Relaxed point defects in La4Ga2O9 (P21/c)

Each is one defect in a periodic cell, named by the atoms that it adds and removes. Nearby atoms may have rearranged, and its site needn't be the most stable one. Unless it was free, the lattice is the bulk crystal's, which may come from another functional.

Ta in place of one Ga atom (Ga15La32O72Ta, charge +2), relaxed in HSE06:
120
Lattice="-4.1064 0 -10.9514 7.985 -11.2124 0.0027 -7.985 -11.2124 -0.0027" pbc="T T T"
O -8.786 -14.215 -10.723
O -0.792 -14.205 -10.701
O -5.362 -14.28 -10.523
O -5.342 -3.041 -10.527
La -3.033 -1.379 -10.165
La -3.067 -12.607 -10.121
La -7.116 -12.604 -10.011
La 0.881 -12.629 -10.002
O -5.042 -11.331 -9.854
O 2.932 -11.321 -9.892
O -5.079 -19.591 -9.75
O -9.098 -11.194 -9.818
Ga -3.325 -18.924 -9.684
O -1.112 -11.195 -9.743
O -5.07 -8.405 -9.659
Ga -3.338 -7.707 -9.641
Ga -6.818 -7.748 -9.538
Ga 1.176 -7.73 -9.52
O -3.142 -17.227 -8.991
O -6.989 -6.002 -9.028
O -3.178 -6.001 -8.989
O -7.003 -17.229 -8.898
La -1.027 -15.839 -8.859
La -1.078 -4.602 -8.861
La -5.094 -15.695 -8.591
La -5.11 -4.493 -8.597
O -2.87 -14.344 -8.39
O -2.876 -3.117 -8.4
O -2.807 -19.968 -8.25
O -7.349 -14.359 -8.2
O 0.646 -14.344 -8.197
O -2.738 -8.752 -8.242
O 0.752 -8.753 -8.022
O -7.273 -8.735 -8.034
La 2.969 -10.128 -7.94
La -5.041 -10.119 -7.812
La -9.087 -10.244 -7.608
La -1.096 -10.258 -7.527
O -6.975 -11.618 -7.426
O -3.144 -11.613 -7.392
O 1.041 -11.607 -7.429
O 4.827 -11.605 -7.446
Ga -3.314 -13.359 -6.876
Ga -3.32 -2.128 -6.893
Ga -6.806 -13.326 -6.768
Ga 1.192 -13.313 -6.76
O -5.06 -14.011 -6.741
O 2.929 -14.002 -6.731
O -5.076 -16.955 -6.573
O -1.021 -16.784 -6.634
O -5.094 -5.717 -6.572
O -1.071 -5.54 -6.633
La -2.948 -18.149 -6.486
La -3.063 -6.982 -6.415
La 0.81 -6.869 -6.398
La -7.068 -6.992 -6.279
O -4.786 -8.665 -5.893
O 3.315 -8.694 -5.88
O -1.369 -19.815 -5.732
O -1.326 -8.55 -5.713
O -2.746 -13.832 -5.217
O -2.732 -2.576 -5.228
O -7.285 -13.78 -5.064
O 0.685 -13.754 -5.063
La -4.996 -15.471 -4.68
La 2.975 -15.443 -4.673
La -1.062 -15.424 -4.572
La -1.089 -4.195 -4.563
O 0.986 -16.711 -4.374
O 0.96 -5.561 -4.372
O -3.044 -16.854 -4.329
O -3.062 -5.612 -4.332
Ga -5.274 -9.111 -4.192
Ta 2.701 -9.143 -4.211
O 0.958 -8.551 -4.202
O -7.022 -8.443 -4.213
Ga -0.788 -20.28 -4.075
Ga -0.905 -9.074 -4.044
O 2.841 -10.927 -3.804
O -8.95 -10.805 -3.512
O -5.094 -10.819 -3.538
O -0.982 -10.817 -3.55
La -3.019 -12.197 -3.352
La 5.03 -12.245 -3.319
La 0.857 -12.413 -3.082
La -7.019 -12.318 -3.149
O -4.817 -13.705 -2.935
O 3.144 -13.682 -2.905
O 3.379 -8.192 -2.802
O -4.727 -8.073 -2.766
O -1.28 -13.683 -2.713
O -1.305 -2.477 -2.713
O -1.23 -19.279 -2.569
O -1.201 -8.055 -2.555
La 1.024 -17.94 -2.358
La 0.905 -6.604 -2.266
La -2.952 -17.715 -2.095
La -3.082 -6.568 -2.11
O 2.893 -5.228 -1.952
O -0.936 -16.422 -1.925
O 2.893 -16.421 -1.927
O -0.946 -5.198 -1.906
Ga -5.25 -14.686 -1.429
Ga 2.728 -14.681 -1.401
Ga -0.769 -14.72 -1.267
Ga -0.759 -3.484 -1.27
O 0.988 -2.838 -1.286
O 0.976 -14.052 -1.225
O -2.966 -11.236 -1.141
O 4.953 -11.193 -1.136
O -7.013 -11.112 -1.122
O 1.017 -11.079 -1.108
La -1.015 -21.068 -0.861
La -4.953 -9.821 -0.933
La -1.047 -9.843 -0.778
La 3.022 -9.803 -0.661
O 1.277 -19.367 -0.428
O 1.251 -8.107 -0.414
O -3.262 -8.224 -0.256
O 4.641 -8.103 -0.224

Ta in place of one Ga atom (Ga15La32O72Ta, charge +1, atomic moments summing to 0.6 μB), loosely relaxed in HSE06:
120
Lattice="-4.1064 0 -10.9514 7.985 -11.2124 0.0027 -7.985 -11.2124 -0.0027" pbc="T T T"
O -8.779 -14.212 -10.707
O -0.802 -14.226 -10.701
O -5.349 -14.273 -10.536
O -5.344 -3.064 -10.531
La -3.038 -1.386 -10.159
La -3.067 -12.614 -10.136
La -7.103 -12.604 -10.018
La 0.872 -12.642 -10.012
O 2.921 -11.347 -9.903
O -5.033 -11.325 -9.85
O -9.091 -11.201 -9.82
O -5.083 -19.612 -9.74
Ga -3.333 -18.936 -9.67
O -1.125 -11.219 -9.742
O -5.086 -8.407 -9.637
Ga -3.354 -7.711 -9.614
Ga -6.832 -7.756 -9.53
Ga 1.172 -7.733 -9.541
O -3.165 -17.233 -8.993
O -6.995 -6.013 -9.006
O -3.176 -6.007 -8.965
O -6.99 -17.23 -8.929
La -1.048 -15.862 -8.834
La -1.065 -4.621 -8.845
La -5.097 -15.697 -8.59
La -5.11 -4.497 -8.591
O -2.869 -14.339 -8.386
O -2.87 -3.13 -8.395
O -2.812 -19.979 -8.236
O -7.351 -14.357 -8.198
O 0.641 -14.37 -8.191
O -2.767 -8.764 -8.218
O 0.686 -8.765 -8.084
O -7.285 -8.747 -8.031
La 2.935 -10.142 -7.929
La -5.034 -10.116 -7.803
La -9.092 -10.252 -7.608
O 4.824 -11.617 -7.458
La -1.1 -10.261 -7.532
O -6.975 -11.617 -7.435
O -3.15 -11.606 -7.379
O 1.018 -11.633 -7.447
Ga -3.313 -13.353 -6.876
Ga -3.316 -2.135 -6.892
Ga -6.807 -13.321 -6.771
Ga 1.187 -13.329 -6.765
O -5.06 -13.994 -6.742
O 2.93 -14.005 -6.732
O -5.078 -16.924 -6.567
O -1.05 -16.813 -6.616
O -5.089 -5.722 -6.562
O -1.061 -5.55 -6.63
La -3.003 -18.206 -6.429
La -3.037 -6.993 -6.406
La 0.851 -6.921 -6.37
La -7.087 -7.003 -6.28
O 3.021 -8.639 -6.04
O -4.786 -8.666 -5.888
O -1.346 -19.837 -5.743
O -1.306 -8.565 -5.721
O -2.736 -13.813 -5.217
O -2.719 -2.576 -5.233
O 0.692 -13.759 -5.064
O -7.287 -13.749 -5.065
La -5.01 -15.443 -4.676
La 2.982 -15.446 -4.665
La -1.072 -15.43 -4.557
La -1.07 -4.205 -4.557
O 0.985 -16.713 -4.377
O 0.973 -5.486 -4.378
O -3.067 -16.847 -4.34
O -3.057 -5.62 -4.339
Ga -5.276 -9.105 -4.188
Ta 2.78 -9.084 -4.22
O -7.026 -8.445 -4.209
O 0.996 -8.332 -4.217
Ga -0.799 -20.292 -4.072
Ga -0.787 -9.042 -4.058
O 3.001 -10.871 -3.8
O -0.905 -10.796 -3.575
O -8.924 -10.815 -3.501
O -5.084 -10.811 -3.534
La -2.985 -12.168 -3.358
La 5.049 -12.234 -3.322
La 0.907 -12.384 -3.106
La -7.01 -12.323 -3.132
O -4.793 -13.676 -2.917
O 3.16 -13.675 -2.908
O -4.73 -8.065 -2.763
O -1.264 -13.653 -2.723
O -1.273 -2.479 -2.714
O -1.218 -19.291 -2.562
O -1.192 -8.07 -2.552
O 3.098 -8.138 -2.608
La 1.011 -17.943 -2.355
La 0.961 -6.651 -2.294
La -3.015 -17.787 -2.151
La -3.055 -6.57 -2.121
O -0.973 -16.416 -1.955
O 2.901 -16.42 -1.955
O 2.915 -5.21 -1.95
O -0.945 -5.207 -1.918
Ga -5.23 -14.677 -1.421
Ga 2.733 -14.684 -1.411
Ga -0.773 -14.717 -1.287
O 0.98 -14.058 -1.252
Ga -0.745 -3.501 -1.274
O 1.002 -2.841 -1.272
O -2.948 -11.222 -1.15
O 4.959 -11.208 -1.123
O -7.008 -11.112 -1.111
O 1.022 -11.094 -1.116
La -1.029 -21.081 -0.854
La -4.952 -9.82 -0.936
La -1.015 -9.83 -0.78
La 3.009 -9.791 -0.684
O 1.282 -19.363 -0.416
O 1.212 -8.133 -0.373
O -3.265 -8.215 -0.255
O 4.674 -8.132 -0.251

Ta in place of one Ga atom (Ga15La32O72Ta), loosely relaxed in HSE06:
120
Lattice="-4.1064 0 -10.9514 7.985 -11.2124 0.0027 -7.985 -11.2124 -0.0027" pbc="T T T"
O -8.798 -14.214 -10.713
O -0.787 -14.226 -10.72
O -5.371 -14.285 -10.528
O -5.318 -3.064 -10.524
La -3.036 -1.379 -10.171
La -3.062 -12.608 -10.13
La -7.115 -12.601 -10.015
La 0.893 -12.635 -10.028
O -5.037 -11.331 -9.852
O 2.934 -11.33 -9.915
O -5.081 -19.584 -9.78
O -9.09 -11.201 -9.806
Ga -3.327 -18.931 -9.698
O -1.111 -11.209 -9.747
O -5.051 -8.403 -9.616
Ga -3.322 -7.708 -9.621
Ga -6.798 -7.743 -9.531
Ga 1.174 -7.728 -9.538
O -6.982 -5.965 -9.181
O -3.149 -17.236 -8.998
O -3.155 -6.001 -8.981
O -6.988 -17.225 -8.928
La -1.02 -15.859 -8.855
La -1.065 -4.621 -8.829
La -5.097 -15.703 -8.59
La -5.114 -4.525 -8.576
O -2.868 -14.353 -8.392
O -2.871 -3.123 -8.392
O -2.812 -19.977 -8.26
O -7.354 -14.354 -8.195
O 0.653 -14.363 -8.202
O -2.703 -8.752 -8.233
O 0.742 -8.765 -8.061
La 2.96 -10.119 -7.957
O -7.271 -8.721 -8.034
La -5.022 -10.118 -7.805
La -9.079 -10.225 -7.575
O 1.047 -11.625 -7.468
La -1.073 -10.261 -7.534
O -6.97 -11.612 -7.421
O -3.126 -11.619 -7.415
O 4.821 -11.604 -7.427
Ga -3.311 -13.359 -6.887
Ga -3.318 -2.134 -6.886
Ga -6.808 -13.321 -6.766
Ga 1.194 -13.321 -6.772
O -5.061 -13.993 -6.75
O 2.929 -14.013 -6.714
O -5.073 -16.921 -6.575
O -1.048 -16.789 -6.633
O -5.077 -5.765 -6.558
O -1.038 -5.567 -6.623
La -2.963 -18.168 -6.477
La -3.023 -7.009 -6.385
La 0.877 -6.949 -6.337
La -7.142 -7.108 -6.136
O 3.145 -8.613 -5.992
O -4.669 -8.751 -5.884
O -1.273 -19.776 -5.758
O -1.226 -8.559 -5.716
O -2.75 -13.803 -5.221
O -2.712 -2.585 -5.232
O -7.29 -13.759 -5.061
O 0.647 -13.712 -5.082
La 2.98 -15.488 -4.662
La -5.004 -15.448 -4.668
La -1.078 -15.415 -4.568
La -1.068 -4.214 -4.543
O 0.954 -16.646 -4.362
O 0.983 -5.538 -4.381
O -3.074 -16.84 -4.334
O -3.036 -5.633 -4.323
Ga -5.243 -9.089 -4.174
Ta 2.992 -9.105 -4.187
O 1.118 -8.504 -4.217
O -6.892 -8.296 -4.177
Ga -1.914 -20.366 -4.062
Ga -0.709 -9.062 -4.054
O 2.825 -10.869 -3.736
O -0.924 -10.801 -3.555
O -5.099 -10.82 -3.534
O -1.044 -21.997 -3.444
La -3.008 -12.165 -3.36
La 5.008 -12.232 -3.321
La -7.074 -12.231 -3.176
La 0.871 -12.403 -3.087
O -4.794 -13.677 -2.936
O 3.114 -13.691 -2.92
O -1.28 -13.663 -2.712
O -4.566 -8.139 -2.733
O -1.325 -2.489 -2.707
O -1.289 -19.273 -2.565
O -1.118 -8.061 -2.563
O 3.155 -8.064 -2.643
La 0.961 -18.014 -2.416
La 0.983 -6.677 -2.307
La -2.997 -17.731 -2.098
La -3.033 -6.578 -2.088
O 2.914 -16.442 -1.967
O 2.888 -5.188 -1.954
O -0.982 -16.415 -1.937
O -0.9 -5.204 -1.924
Ga -5.256 -14.652 -1.435
Ga 2.72 -14.713 -1.418
Ga -0.779 -14.722 -1.276
Ga -0.737 -3.494 -1.278
O 0.989 -2.79 -1.306
O 0.973 -14.074 -1.222
O -2.947 -11.241 -1.145
O 4.935 -11.21 -1.122
O -7.004 -11.1 -1.126
O 1.012 -11.101 -1.092
La -1.017 -21.069 -0.934
La -4.934 -9.819 -0.938
La -1.029 -9.827 -0.776
La 3.007 -9.802 -0.685
O 1.303 -19.366 -0.432
O 1.226 -8.138 -0.385
O -3.196 -8.268 -0.251
O 4.606 -8.103 -0.221

Ta in place of one Ga atom (Ga15La32O72Ta, charge -1, atomic moments summing to 0.6 μB), relaxed in HSE06:
120
Lattice="-4.1064 0 -10.9514 7.985 -11.2124 0.0027 -7.985 -11.2124 -0.0027" pbc="T T T"
O -8.803 -14.219 -10.712
O -0.788 -14.24 -10.724
O -5.368 -14.288 -10.529
O -5.329 -3.075 -10.529
La -3.041 -1.377 -10.162
La -3.073 -12.607 -10.125
La -7.122 -12.606 -10.017
La 0.885 -12.632 -10.039
O 2.929 -11.338 -9.914
O -5.076 -19.586 -9.77
O -5.06 -11.334 -9.841
O -9.087 -11.202 -9.804
O -1.12 -11.219 -9.771
Ga -3.327 -18.927 -9.693
O -5.06 -8.402 -9.613
Ga -3.325 -7.719 -9.631
Ga 1.167 -7.738 -9.561
Ga -6.805 -7.743 -9.526
O -6.987 -5.967 -9.163
O -6.988 -17.225 -8.979
O -3.157 -17.227 -9.005
O -3.154 -6.009 -8.997
La -1.03 -15.862 -8.849
La -1.059 -4.64 -8.826
La -5.105 -15.716 -8.59
La -5.11 -4.528 -8.581
O -2.869 -14.361 -8.386
O -2.876 -3.146 -8.397
O -2.804 -19.971 -8.257
O -7.361 -14.356 -8.192
O 0.644 -14.367 -8.198
O -2.718 -8.751 -8.23
O 0.731 -8.761 -8.076
La 2.955 -10.113 -7.953
O -7.274 -8.723 -8.03
La -5.028 -10.116 -7.807
La -1.074 -10.255 -7.567
La -9.088 -10.223 -7.57
O 1.042 -11.623 -7.474
O 4.822 -11.626 -7.478
O -6.979 -11.611 -7.416
O -3.131 -11.62 -7.44
Ga -3.315 -13.354 -6.893
Ga -3.318 -2.143 -6.899
O -5.064 -13.986 -6.753
Ga -6.813 -13.321 -6.767
Ga 1.19 -13.318 -6.778
O 2.925 -14.012 -6.725
O -5.077 -16.919 -6.571
O -1.048 -16.786 -6.63
O -5.071 -5.763 -6.564
O -1.039 -5.585 -6.624
La -2.973 -18.174 -6.439
La -3.014 -7.017 -6.384
La 0.898 -6.991 -6.297
La -7.146 -7.092 -6.141
O 3.111 -8.618 -6.022
O -4.66 -8.762 -5.887
O -1.257 -19.776 -5.759
O -1.232 -8.582 -5.72
O -2.743 -13.769 -5.227
O -2.719 -2.581 -5.244
O -7.293 -13.753 -5.063
O 0.652 -13.685 -5.083
La 2.987 -15.483 -4.664
La -5.015 -15.434 -4.662
La -1.077 -15.39 -4.562
La -1.071 -4.206 -4.54
O -3.067 -16.777 -4.352
O 0.954 -16.628 -4.367
O 0.976 -5.518 -4.384
O -3.036 -5.631 -4.329
Ga -5.237 -9.09 -4.176
Ta 3.127 -9.071 -4.178
O 1.127 -8.481 -4.218
O -6.872 -8.27 -4.186
Ga -1.929 -20.376 -4.072
Ga -0.657 -9.069 -4.059
O -5.11 -10.821 -3.537
O -0.922 -10.801 -3.538
O -1.018 -21.991 -3.413
La -3.004 -12.156 -3.358
O 2.822 -10.804 -3.41
La 4.97 -12.176 -3.338
La -7.095 -12.233 -3.163
La 0.904 -12.362 -3.083
O -4.792 -13.67 -2.93
O 3.115 -13.706 -2.935
O -1.292 -13.657 -2.709
O -4.55 -8.153 -2.735
O -1.334 -2.476 -2.718
O -1.259 -19.276 -2.566
O -1.128 -8.069 -2.568
O 3.117 -8.031 -2.593
La 0.951 -18.005 -2.418
La 0.992 -6.707 -2.332
La -3.01 -17.773 -2.155
La -3.026 -6.583 -2.1
O -0.981 -16.413 -1.952
O 2.915 -16.446 -1.972
O 2.887 -5.184 -1.97
O -0.917 -5.198 -1.941
Ga -5.262 -14.655 -1.436
Ga 2.718 -14.716 -1.426
Ga -0.779 -14.721 -1.283
Ga -0.752 -3.487 -1.292
O 0.981 -2.792 -1.302
O 0.974 -14.072 -1.228
O -2.959 -11.241 -1.141
O 4.959 -11.234 -1.113
O -6.999 -11.099 -1.111
O 0.955 -11.124 -1.054
La -1.031 -21.069 -0.934
La -4.941 -9.816 -0.935
La -1.037 -9.825 -0.78
La 2.988 -9.833 -0.788
O 1.313 -19.35 -0.428
O 1.207 -8.167 -0.39
O -3.207 -8.257 -0.246
O 4.631 -8.158 -0.246

Ta in place of one Ga atom (Ga15La32O72Ta, charge -2), relaxed in HSE06:
120
Lattice="-4.1064 0 -10.9514 7.985 -11.2124 0.0027 -7.985 -11.2124 -0.0027" pbc="T T T"
O -8.791 -14.235 -10.714
O -0.787 -14.25 -10.722
O -5.363 -14.294 -10.529
O -5.332 -3.081 -10.531
La -3.08 -12.609 -10.122
La -3.041 -1.366 -10.147
La -7.126 -12.607 -10.018
La 0.885 -12.631 -10.043
O 2.924 -11.341 -9.908
O -5.069 -19.585 -9.757
O -5.074 -11.337 -9.832
O -9.074 -11.196 -9.798
O -1.122 -11.235 -9.766
Ga -3.322 -18.921 -9.683
O -5.067 -8.403 -9.596
Ga -3.33 -7.724 -9.632
Ga 1.17 -7.741 -9.574
Ga -6.811 -7.746 -9.521
O -6.99 -5.968 -9.174
O -6.979 -17.229 -8.977
O -3.163 -17.206 -9.041
O -3.153 -6.013 -9.007
La -1.037 -15.872 -8.839
La -1.05 -4.653 -8.829
La -5.095 -15.726 -8.588
La -5.109 -4.534 -8.587
O -2.864 -14.363 -8.378
O -2.875 -3.174 -8.403
O -2.797 -19.96 -8.246
O -7.362 -14.354 -8.186
O 0.641 -14.371 -8.191
O -2.719 -8.749 -8.23
O 0.727 -8.764 -8.085
O -7.284 -8.721 -8.026
La 2.962 -10.108 -7.948
La -5.037 -10.118 -7.803
La -1.074 -10.257 -7.574
O -3.157 -0.445 -7.571
O -3.141 -11.614 -7.462
O 1.044 -11.622 -7.47
La -9.099 -10.219 -7.546
O -6.983 -11.606 -7.4
Ga -3.309 -13.342 -6.896
Ga -3.31 -2.149 -6.915
O -5.057 -13.975 -6.754
Ga -6.81 -13.317 -6.764
Ga 1.197 -13.317 -6.78
O 2.932 -14.015 -6.737
O -5.082 -16.912 -6.563
O -1.04 -16.789 -6.626
O -5.069 -5.768 -6.571
O -1.044 -5.589 -6.628
La -2.981 -18.181 -6.36
La -3.008 -7.022 -6.381
La 0.912 -7.008 -6.282
La -7.155 -7.091 -6.135
O 3.087 -8.613 -6.029
O -4.647 -8.773 -5.884
O -1.241 -19.783 -5.757
O -1.237 -8.594 -5.719
O -2.706 -2.568 -5.261
O -2.706 -13.71 -5.235
O -7.282 -13.756 -5.06
O 0.682 -13.678 -5.077
La 2.981 -15.48 -4.666
La -5.036 -15.413 -4.658
La -1.066 -15.364 -4.559
La -1.075 -4.199 -4.538
O -3.058 -16.674 -4.378
O 0.963 -16.623 -4.368
O 0.965 -5.51 -4.387
O -3.04 -5.628 -4.329
Ga -5.23 -9.09 -4.173
Ta 3.206 -9.063 -4.18
O 1.133 -8.474 -4.223
O -6.856 -8.259 -4.19
Ga -2.003 -20.385 -4.095
Ga -0.636 -9.071 -4.06
O -5.109 -10.82 -3.534
O -0.916 -10.8 -3.53
La -2.998 -12.149 -3.353
O -0.988 -21.994 -3.349
La 4.954 -12.133 -3.341
O 2.825 -10.799 -3.327
La 0.929 -12.345 -3.074
La -7.11 -12.227 -3.149
O -4.781 -13.668 -2.922
O 3.114 -13.724 -2.941
O -1.29 -13.648 -2.702
O -4.538 -8.159 -2.732
O -1.323 -2.481 -2.728
O -1.137 -8.074 -2.57
O 3.082 -8.055 -2.561
O -1.221 -19.293 -2.545
La 0.935 -18.008 -2.413
La -3.022 -17.843 -2.265
La 0.995 -6.724 -2.345
La -3.024 -6.583 -2.095
O 2.915 -16.455 -1.963
O -0.974 -16.408 -1.984
O 2.874 -5.186 -2.002
O -0.924 -5.202 -1.935
Ga -5.258 -14.666 -1.438
Ga 2.718 -14.722 -1.425
Ga -0.779 -14.729 -1.287
Ga -0.75 -3.487 -1.296
O 0.986 -2.797 -1.293
O 0.976 -14.077 -1.225
O -2.959 -11.239 -1.133
O 4.958 -11.245 -1.101
O -6.981 -11.103 -1.092
O 0.936 -11.134 -1.037
La -1.033 -21.072 -0.946
La -4.941 -9.817 -0.929
La -1.039 -9.823 -0.778
La 2.981 -9.842 -0.815
O 1.332 -19.343 -0.416
O 1.178 -8.183 -0.391
O 4.635 -8.178 -0.252
O -3.201 -8.26 -0.243

Ta in place of one Ga atom (Ga15La32O72Ta, charge -3, atomic moments summing to 0.6 μB), loosely relaxed in HSE06:
120
Lattice="-4.1064 0 -10.9514 7.985 -11.2124 0.0027 -7.985 -11.2124 -0.0027" pbc="T T T"
O -8.822 -14.212 -10.697
O -0.831 -14.226 -10.67
O -5.395 -14.306 -10.525
O -5.285 -3.04 -10.539
La -3.035 -1.389 -10.169
La -3.048 -12.603 -10.12
La 0.92 -12.611 -10.057
La -7.111 -12.604 -10.022
O 3.027 -11.303 -10.002
O -5.094 -19.546 -9.792
O -5.064 -11.341 -9.848
O -9.08 -11.209 -9.801
O -1.159 -11.197 -9.801
Ga -3.333 -18.908 -9.703
O -5.055 -8.404 -9.627
Ga -3.319 -7.714 -9.617
Ga 1.148 -7.694 -9.563
Ga -6.798 -7.738 -9.542
O -6.99 -5.968 -9.178
O -7.002 -17.173 -8.992
O -3.172 -17.21 -9.022
O -3.141 -6.015 -8.959
La -1.004 -15.833 -8.833
La -1.103 -4.612 -8.792
La -5.098 -15.702 -8.593
La -5.195 -4.427 -8.496
O -2.87 -14.359 -8.373
O -2.779 -19.945 -8.28
O 0.698 -14.362 -8.299
O -2.974 -3.119 -8.343
O -7.379 -14.33 -8.189
O -2.729 -8.779 -8.226
O -7.283 -8.753 -8.074
O 0.711 -8.683 -8.06
La 2.948 -10.102 -8.021
O 1.107 -11.519 -7.929
La -5.011 -10.116 -7.826
La -1.029 -10.298 -7.585
La -9.1 -10.233 -7.581
O 4.792 -11.598 -7.465
O -6.974 -11.597 -7.413
O -3.14 -11.619 -7.419
Ga -3.274 -13.357 -6.87
Ga -3.482 -2.098 -6.854
O -5.056 -13.973 -6.772
Ga -6.801 -13.307 -6.77
Ga 0.788 -13.123 -6.763
O -5.073 -16.914 -6.572
O -1.04 -16.799 -6.633
O 2.736 -13.862 -6.62
O -1.04 -5.571 -6.615
O -5.084 -5.73 -6.543
La -2.957 -18.158 -6.443
La -3.035 -6.992 -6.377
La 0.895 -6.98 -6.286
La -7.134 -7.171 -6.123
O 3.116 -8.631 -6.047
O -4.714 -8.726 -5.902
O -1.268 -19.79 -5.776
O -1.241 -8.599 -5.712
O -2.813 -13.841 -5.185
O -2.765 -2.564 -5.241
O -7.292 -13.739 -5.073
La -4.97 -15.419 -4.669
La -0.985 -15.381 -4.557
La 2.87 -15.411 -4.617
La -1.098 -4.191 -4.541
O 0.92 -16.864 -4.394
O 0.98 -5.5 -4.377
O -3.071 -16.806 -4.344
O 0.959 -14.234 -4.28
O -2.99 -5.668 -4.309
Ga -5.236 -9.117 -4.182
Ta 3.146 -9.072 -4.201
O 1.13 -8.48 -4.225
O -6.912 -8.415 -4.159
Ga -1.921 -20.382 -4.079
Ga -0.661 -9.068 -4.053
O -5.058 -10.845 -3.568
O -0.94 -10.771 -3.451
O -0.998 -21.988 -3.414
La -2.985 -12.168 -3.372
O 2.833 -10.8 -3.42
La 4.978 -12.164 -3.337
La -7.068 -12.234 -3.185
La 0.92 -12.372 -3.1
O -4.791 -13.665 -2.925
O 3.276 -13.659 -2.771
O -1.37 -13.651 -2.653
O -4.561 -8.156 -2.749
O -1.296 -2.451 -2.728
O -1.28 -19.27 -2.576
O -1.116 -8.049 -2.563
O 3.121 -8.018 -2.616
La 0.946 -18.057 -2.437
La 0.992 -6.696 -2.336
La -3.007 -17.754 -2.153
La -3.032 -6.565 -2.114
O 2.876 -16.442 -1.951
O 2.899 -5.176 -1.96
O -0.958 -16.415 -1.949
O -0.92 -5.183 -1.939
Ga 2.706 -14.71 -1.38
Ga -5.253 -14.649 -1.433
Ga -0.769 -14.719 -1.28
Ga -0.738 -3.474 -1.298
O 0.995 -2.788 -1.315
O 0.966 -14.05 -1.169
O -2.964 -11.248 -1.133
O 4.983 -11.163 -1.124
O -6.945 -11.102 -1.149
La -0.986 -21.074 -0.965
O 0.964 -11.116 -1.039
La -4.919 -9.827 -0.937
La -1.025 -9.843 -0.807
La 2.986 -9.823 -0.801
O 1.303 -19.39 -0.425
O 1.215 -8.144 -0.386
O -3.203 -8.259 -0.261
O 4.583 -8.104 -0.236

Ta in place of one Ga atom (Ga15La32O72Ta, charge -4), relaxed in HSE06:
120
Lattice="-4.1064 0 -10.9514 7.985 -11.2124 0.0027 -7.985 -11.2124 -0.0027" pbc="T T T"
O -0.859 -14.257 -10.662
O -8.819 -14.192 -10.702
O -5.379 -14.314 -10.526
O -5.307 -3.056 -10.511
La -3.048 -12.623 -10.152
La -3.038 -1.392 -10.164
La -7.094 -12.59 -10.031
La 0.897 -12.633 -10.048
O 3.02 -11.327 -9.998
O -5.04 -11.338 -9.88
O -5.075 -19.547 -9.779
O -9.094 -11.199 -9.803
O -1.173 -11.224 -9.778
Ga -3.32 -18.91 -9.696
O -5.032 -8.387 -9.633
Ga -6.778 -7.743 -9.564
Ga -3.3 -7.695 -9.609
Ga 1.168 -7.69 -9.584
O -7 -5.985 -9.149
O -7.02 -17.167 -9.025
O -3.178 -17.203 -9.043
O -3.15 -5.982 -8.976
La -1.032 -15.856 -8.819
La -1.128 -4.591 -8.837
La -5.099 -15.69 -8.591
La -5.199 -4.444 -8.485
O -2.915 -14.363 -8.362
O -2.775 -19.941 -8.263
O 0.669 -14.392 -8.281
O -2.973 -3.113 -8.335
O -7.372 -14.356 -8.205
O -2.709 -8.744 -8.199
O -7.278 -8.758 -8.101
O 0.701 -8.663 -8.092
La 2.927 -10.116 -8.01
O 1.086 -11.545 -7.921
La -4.991 -10.108 -7.868
O -6.947 -11.595 -7.557
La -9.084 -10.242 -7.603
O 4.795 -11.597 -7.47
La -1.013 -10.281 -7.538
O -3.153 -11.612 -7.378
Ga -3.306 -13.355 -6.857
Ga -3.515 -2.087 -6.86
Ga -6.833 -13.273 -6.812
Ga 0.765 -13.142 -6.757
O -5.099 -13.964 -6.716
O -1.094 -5.516 -6.655
O -5.056 -16.941 -6.595
O -1.076 -16.855 -6.63
O 2.71 -13.877 -6.639
O -5.054 -5.755 -6.542
La -2.979 -18.237 -6.4
La 0.82 -6.871 -6.394
La -3.017 -7.017 -6.337
La -7.129 -7.174 -6.142
O 3.062 -8.825 -5.992
O -4.688 -8.758 -5.906
O -1.222 -19.823 -5.786
O -1.073 -8.606 -5.672
O -2.818 -13.88 -5.189
O -7.522 -13.476 -5.165
O -2.845 -2.533 -5.227
La -4.932 -15.459 -4.661
La 2.878 -15.405 -4.603
La -1.126 -4.101 -4.574
La -0.977 -15.397 -4.533
O 0.922 -16.871 -4.406
O -3.073 -16.908 -4.338
O 1.358 -7.653 -4.334
O -2.977 -5.682 -4.321
O 0.936 -5.102 -4.327
O 0.963 -14.237 -4.233
Ga -5.234 -9.142 -4.194
Ta 2.644 -9.097 -4.169
O -6.896 -8.409 -4.179
Ga -1.882 -20.387 -4.052
Ga -0.261 -9.271 -4.097
O -5.093 -10.863 -3.561
O -0.971 -21.986 -3.361
La -3.008 -12.189 -3.358
O 2.903 -10.851 -3.392
La 4.984 -12.149 -3.314
O -1.105 -10.825 -3.316
La -7.079 -12.266 -3.17
La 0.911 -12.282 -3.161
O -4.864 -13.683 -2.944
O 3.341 -13.705 -2.763
O -4.545 -8.189 -2.762
O -1.442 -13.731 -2.652
O -1.292 -2.461 -2.705
O 3.053 -8.151 -2.571
O -0.915 -8.106 -2.641
O -1.203 -19.27 -2.546
La 0.974 -18.061 -2.436
La 0.982 -6.58 -2.302
La -3.003 -17.831 -2.157
La -2.974 -6.623 -2.178
O 2.916 -16.474 -1.954
O -0.954 -16.461 -1.924
O -5.006 -16.396 -1.921
O -0.985 -5.205 -1.863
Ga -5.251 -14.655 -1.43
Ga 2.708 -14.735 -1.391
Ga -0.763 -14.747 -1.286
Ga -0.768 -3.488 -1.27
O 0.982 -2.848 -1.266
O 0.967 -14.067 -1.199
O -3.009 -11.264 -1.105
O 4.995 -11.183 -1.095
O -6.938 -11.12 -1.127
O 0.974 -11.117 -1.068
La -0.98 -21.085 -0.948
La -4.924 -9.836 -0.939
La -1.029 -9.843 -0.9
La 2.995 -9.831 -0.782
O 1.338 -19.385 -0.41
O 1.278 -8.088 -0.362
O -3.164 -8.261 -0.293
O 4.652 -8.138 -0.264
